Relaxed crystal structures

LaInO3 (Pnma), relaxed in SCAN:
{"group": "Pnma", "cell": {"a": 5.929, "b": 8.239, "c": 5.724}, "sites": [["La", "4c", 0.0512, 0.25, 0.485], ["In", "4a", 0, 0, 0], ["O", "4c", 0.4549, 0.25, 0.6147], ["O", "8d", 0.1986, 0.5606, 0.6962]]}
